Relaxed structures from a DFT study of cyclo[CH(Si)CHCHCHCH] adsorbed on Si-terminated NbSi2(10-12)

They can include metastable forms and reference structures, such as a clean host or a free molecule. Learned potentials proposed many of the starting structures, and made any amorphous part.

A slab (C5H5Nb27Si61), relaxed in rev-vdW-DF2 with the first 45 atoms held:
98
Lattice="14.3393 0 0 -4.658 10.7008 0 0 0 25" pbc="T T F"
Si 10.837 1.617 6
Si 6.56 2.243 6.037
Si -0.275 5.184 6
Si 9.787 5.81 6.037
Si 2.952 8.751 6
Si -1.325 9.377 6.037
Si 13.782 0.504 6.487
Si 2.67 4.071 6.487
Si 5.897 7.638 6.487
Nb 8.364 0.541 6.881
Si 4.105 1.081 6.863
Nb 11.592 4.108 6.881
Si 7.332 4.648 6.863
Nb 0.479 7.674 6.881
Si 10.559 8.215 6.863
Nb 0.284 2.986 7.313
Nb 3.511 6.553 7.313
Nb 6.738 10.12 7.313
Nb 1.702 0.082 7.744
Nb 4.929 3.648 7.744
Nb 8.156 7.215 7.744
Si 9.119 3.031 7.763
Si -1.993 6.598 7.763
Si 1.234 10.165 7.763
Si 12.238 1.901 8.138
Si 1.126 5.468 8.138
Si 4.353 9.035 8.138
Si 6.803 2.023 8.588
Si 2.526 2.649 8.626
Si 10.03 5.59 8.588
Si 5.753 6.216 8.626
Si -1.082 9.157 8.588
Si 8.981 9.783 8.626
Si 9.748 0.911 9.076
Si -1.364 4.478 9.076
Si 1.863 8.045 9.076
Nb 4.331 0.947 9.47
Si 0.071 1.487 9.451
Nb 7.558 4.514 9.47
Si 3.298 5.054 9.451
Nb 10.785 8.081 9.47
Si 6.525 8.621 9.451
Nb 10.589 3.393 9.901
Nb -0.523 6.96 9.901
Nb 2.704 10.526 9.901
Nb 12 0.493 10.344
Si 5.101 3.437 10.325
Si 8.32 6.99 10.305
Nb 4.116 7.622 10.302
Si -2.788 10.573 10.32
Nb 0.909 4.067 10.358
Si 8.227 2.303 10.717
Si 11.459 5.871 10.705
Si 0.353 9.419 10.701
Si 12.818 3.069 11.123
Si 2.781 2.441 11.167
Si 1.711 6.635 11.186
Si 4.958 10.194 11.154
Si 5.95 5.999 11.269
Si 9.187 9.598 11.322
Si 5.718 1.316 11.718
Si 8.926 4.887 11.71
Si -2.184 8.453 11.726
Nb 0.32 1.442 11.949
Nb 3.53 4.97 12.037
Nb 6.774 8.514 12.03
Si -0.678 5.497 12.215
Si 2.586 9.033 12.217
Si 10.489 1.882 12.274
Nb 3.355 0.205 12.401
Nb 6.58 3.765 12.43
Nb 9.795 7.319 12.363
Nb 11.2 4.464 12.843
Nb 7.968 0.881 12.864
Si 4.377 7.397 12.934
Nb 0.066 8.023 12.867
Si 12.47 0.248 13.098
Si 1.176 3.831 13.076
Si 4.149 2.669 13.213
Si 7.446 6.215 13.21
Si -3.655 9.869 13.284
Si 13.064 2.854 13.53
Si 5.032 9.794 13.545
Si 8.925 3.289 13.593
Si 1.712 6.21 13.604
Si -2.231 6.868 13.61
Si 1.055 10.406 13.597
Si 1.918 1.683 14.035
C 8.452 10.552 15.016
C -4.362 10.285 15.06
H 7.829 9.712 15.352
C 0.943 0.914 15.572
H 10.2 9.455 15.75
C 12.933 1.116 15.759
H 11.954 1.521 16.023
C -0.22 1.73 16.019
H 1.68 0.746 16.375
H -0.117 2.69 16.528

A slab (C5H5Nb27Si61), relaxed in rev-vdW-DF2 with the first 45 atoms held:
98
Lattice="14.3393 0 0 -4.658 10.7008 0 0 0 25" pbc="T T F"
Si 10.837 1.617 6
Si 6.56 2.243 6.037
Si -0.275 5.184 6
Si 9.787 5.81 6.037
Si 2.952 8.751 6
Si -1.325 9.377 6.037
Si 13.782 0.504 6.487
Si 2.67 4.071 6.487
Si 5.897 7.638 6.487
Nb 8.364 0.541 6.881
Si 4.105 1.081 6.863
Nb 11.592 4.108 6.881
Si 7.332 4.648 6.863
Nb 0.479 7.674 6.881
Si 10.559 8.215 6.863
Nb 0.284 2.986 7.313
Nb 3.511 6.553 7.313
Nb 6.738 10.12 7.313
Nb 1.702 0.082 7.744
Nb 4.929 3.648 7.744
Nb 8.156 7.215 7.744
Si 9.119 3.031 7.763
Si -1.993 6.598 7.763
Si 1.234 10.165 7.763
Si 12.238 1.901 8.138
Si 1.126 5.468 8.138
Si 4.353 9.035 8.138
Si 6.803 2.023 8.588
Si 2.526 2.649 8.626
Si 10.03 5.59 8.588
Si 5.753 6.216 8.626
Si -1.082 9.157 8.588
Si 8.981 9.783 8.626
Si 9.748 0.911 9.076
Si -1.364 4.478 9.076
Si 1.863 8.045 9.076
Nb 4.331 0.947 9.47
Si 0.071 1.487 9.451
Nb 7.558 4.514 9.47
Si 3.298 5.054 9.451
Nb 10.785 8.081 9.47
Si 6.525 8.621 9.451
Nb 10.589 3.393 9.901
Nb -0.523 6.96 9.901
Nb 2.704 10.526 9.901
Nb 12.008 0.487 10.304
Si 5.086 3.43 10.322
Nb 0.897 4.059 10.3
Si 8.269 6.991 10.283
Nb 4.115 7.632 10.306
Si -2.78 10.578 10.314
Si 8.221 2.298 10.713
Si 11.463 5.853 10.704
Si 0.344 9.431 10.706
Si 2.734 2.438 11.243
Si 12.849 3.031 11.15
Si 1.721 6.631 11.18
Si 4.953 10.193 11.178
Si 5.944 6.006 11.257
Si 9.181 9.606 11.294
Si 8.946 4.888 11.627
Si 5.723 1.344 11.718
Si -2.193 8.456 11.788
Nb 0.332 1.388 12.037
Nb 3.538 4.953 12.041
Nb 6.779 8.51 12.029
Si 10.496 1.889 12.241
Si -0.654 5.489 12.229
Si 2.579 9.044 12.217
Nb 9.766 7.323 12.28
Nb 3.38 0.208 12.381
Nb 6.584 3.797 12.411
Nb 7.983 0.888 12.876
Si 1.149 3.819 12.931
Nb 11.215 4.446 12.856
Si 4.354 7.373 12.947
Nb 0.098 8.035 12.851
Si 12.291 0.23 12.95
Si 4.181 2.645 13.207
Si 7.551 6.25 13.251
Si -3.609 9.825 13.279
Si 12.936 2.693 13.564
Si 8.895 3.314 13.553
Si 1.699 6.184 13.584
Si 4.928 9.726 13.581
Si 1.046 10.422 13.601
Si -2.304 6.876 13.707
Si 9.672 5.747 14.452
C -3.569 9.163 15.157
C -2.975 7.729 15.367
H -2.917 9.929 15.616
C 9.438 9.108 15.826
H 8.784 9.979 15.903
C 10.197 6.881 15.962
H -2.142 7.774 16.088
C 9.136 7.879 16.279
H 10.506 6.247 16.807
H 8.202 7.609 16.776

A slab (C5H5Nb27Si61), relaxed in rev-vdW-DF2 with the first 45 atoms held:
98
Lattice="14.3393 0 0 -4.658 10.7008 0 0 0 25" pbc="T T F"
Si 10.837 1.617 6
Si 6.56 2.243 6.037
Si -0.275 5.184 6
Si 9.787 5.81 6.037
Si 2.952 8.751 6
Si -1.325 9.377 6.037
Si 13.782 0.504 6.487
Si 2.67 4.071 6.487
Si 5.897 7.638 6.487
Nb 8.364 0.541 6.881
Si 4.105 1.081 6.863
Nb 11.592 4.108 6.881
Si 7.332 4.648 6.863
Nb 0.479 7.674 6.881
Si 10.559 8.215 6.863
Nb 0.284 2.986 7.313
Nb 3.511 6.553 7.313
Nb 6.738 10.12 7.313
Nb 1.702 0.082 7.744
Nb 4.929 3.648 7.744
Nb 8.156 7.215 7.744
Si 9.119 3.031 7.763
Si -1.993 6.598 7.763
Si 1.234 10.165 7.763
Si 12.238 1.901 8.138
Si 1.126 5.468 8.138
Si 4.353 9.035 8.138
Si 6.803 2.023 8.588
Si 2.526 2.649 8.626
Si 10.03 5.59 8.588
Si 5.753 6.216 8.626
Si -1.082 9.157 8.588
Si 8.981 9.783 8.626
Si 9.748 0.911 9.076
Si -1.364 4.478 9.076
Si 1.863 8.045 9.076
Nb 4.331 0.947 9.47
Si 0.071 1.487 9.451
Nb 7.558 4.514 9.47
Si 3.298 5.054 9.451
Nb 10.785 8.081 9.47
Si 6.525 8.621 9.451
Nb 10.589 3.393 9.901
Nb -0.523 6.96 9.901
Nb 2.704 10.526 9.901
Nb 12.001 0.49 10.293
Si 5.102 3.435 10.343
Nb 0.893 4.061 10.305
Si 8.304 6.99 10.316
Nb 4.128 7.624 10.309
Si -2.786 10.554 10.316
Si 8.217 2.305 10.712
Si 11.446 5.863 10.71
Si 0.332 9.438 10.713
Si 12.851 3.032 11.142
Si 2.72 2.424 11.222
Si 1.715 6.639 11.179
Si 9.166 9.583 11.221
Si 4.939 10.2 11.172
Si 5.951 5.987 11.353
Si 5.697 1.33 11.713
Si -2.172 8.444 11.729
Si 8.914 4.873 11.769
Nb 0.322 1.38 12.027
Nb 3.514 4.953 12.039
Nb 6.759 8.55 12.002
Si 10.473 1.887 12.218
Si -0.664 5.474 12.206
Si 2.551 9.026 12.212
Nb 3.358 0.197 12.4
Nb 9.816 7.357 12.401
Nb 6.576 3.726 12.477
Nb 7.962 0.871 12.827
Nb 11.246 4.434 12.837
Si 12.259 0.22 12.934
Si 1.136 3.823 12.935
Si 4.353 7.377 12.944
Nb 0.08 8.029 12.876
Si 4.122 2.638 13.187
Si -3.694 9.807 13.162
Si 7.523 6.426 13.274
Si 12.876 2.591 13.55
Si 1.684 6.174 13.58
Si 4.927 9.736 13.575
Si 1.043 10.441 13.608
Si 8.97 3.229 13.689
Si -2.171 6.848 13.713
Si 9.991 5.854 14.475
H 5.191 4.872 14.979
C 6.267 4.749 15.098
C 7.227 5.899 15.126
C 6.911 3.567 15.323
H 6.434 2.588 15.398
C 8.389 3.78 15.488
C 8.547 5.304 15.685
H 6.875 6.782 15.68
H 8.879 3.166 16.257
H 8.714 5.582 16.737

A slab (C5H5Nb27Si61), relaxed in rev-vdW-DF2 with the first 45 atoms held:
98
Lattice="14.3393 0 0 -4.658 10.7008 0 0 0 25" pbc="T T F"
Si 10.837 1.617 6
Si 6.56 2.243 6.037
Si -0.275 5.184 6
Si 9.787 5.81 6.037
Si 2.952 8.751 6
Si -1.325 9.377 6.037
Si 13.782 0.504 6.487
Si 2.67 4.071 6.487
Si 5.897 7.638 6.487
Nb 8.364 0.541 6.881
Si 4.105 1.081 6.863
Nb 11.592 4.108 6.881
Si 7.332 4.648 6.863
Nb 0.479 7.674 6.881
Si 10.559 8.215 6.863
Nb 0.284 2.986 7.313
Nb 3.511 6.553 7.313
Nb 6.738 10.12 7.313
Nb 1.702 0.082 7.744
Nb 4.929 3.648 7.744
Nb 8.156 7.215 7.744
Si 9.119 3.031 7.763
Si -1.993 6.598 7.763
Si 1.234 10.165 7.763
Si 12.238 1.901 8.138
Si 1.126 5.468 8.138
Si 4.353 9.035 8.138
Si 6.803 2.023 8.588
Si 2.526 2.649 8.626
Si 10.03 5.59 8.588
Si 5.753 6.216 8.626
Si -1.082 9.157 8.588
Si 8.981 9.783 8.626
Si 9.748 0.911 9.076
Si -1.364 4.478 9.076
Si 1.863 8.045 9.076
Nb 4.331 0.947 9.47
Si 0.071 1.487 9.451
Nb 7.558 4.514 9.47
Si 3.298 5.054 9.451
Nb 10.785 8.081 9.47
Si 6.525 8.621 9.451
Nb 10.589 3.393 9.901
Nb -0.523 6.96 9.901
Nb 2.704 10.526 9.901
Nb 12.003 0.487 10.306
Si 5.094 3.437 10.32
Nb 0.881 4.06 10.291
Si 8.331 7.005 10.322
Nb 4.131 7.621 10.348
Si -2.796 10.557 10.319
Si 8.235 2.285 10.699
Si 11.452 5.866 10.71
Si 0.34 9.435 10.725
Si 12.838 3.062 11.165
Si 6.01 6.011 11.17
Si 1.713 6.641 11.194
Si 4.937 10.2 11.18
Si 2.724 2.457 11.313
Si 9.177 9.566 11.273
Si 5.686 1.327 11.748
Si 8.942 4.877 11.713
Si -2.161 8.455 11.723
Nb 0.315 1.39 12.045
Nb 3.549 4.981 11.957
Nb 6.754 8.534 12.041
Si 10.469 1.899 12.218
Si -0.665 5.446 12.194
Si 2.538 9.061 12.202
Nb 3.342 0.191 12.395
Nb 6.578 3.776 12.398
Nb 9.821 7.328 12.427
Si 12.253 0.255 12.943
Nb 7.95 0.889 12.863
Si 1.23 3.888 12.905
Nb 11.187 4.451 12.863
Nb 0.124 7.992 12.864
Si 4.332 7.42 13.022
Si 7.414 6.243 13.211
Si -3.671 9.773 13.211
Si 4.188 2.742 13.334
Si 12.859 2.64 13.565
Si 8.929 3.27 13.597
Si -2.171 6.844 13.597
Si 4.952 9.798 13.597
Si 1.007 10.415 13.618
Si 2.025 6.314 13.78
Si 5.218 5.361 13.995
C 3.798 3.285 15.26
C 4.112 4.796 15.474
C 2.72 5.487 15.524
C 2.369 3.16 15.61
H 1.852 2.202 15.682
H 4.467 2.614 15.823
C 1.783 4.377 15.792
H 0.729 4.527 16.035
H 2.672 6.327 16.234
H 4.628 4.938 16.439
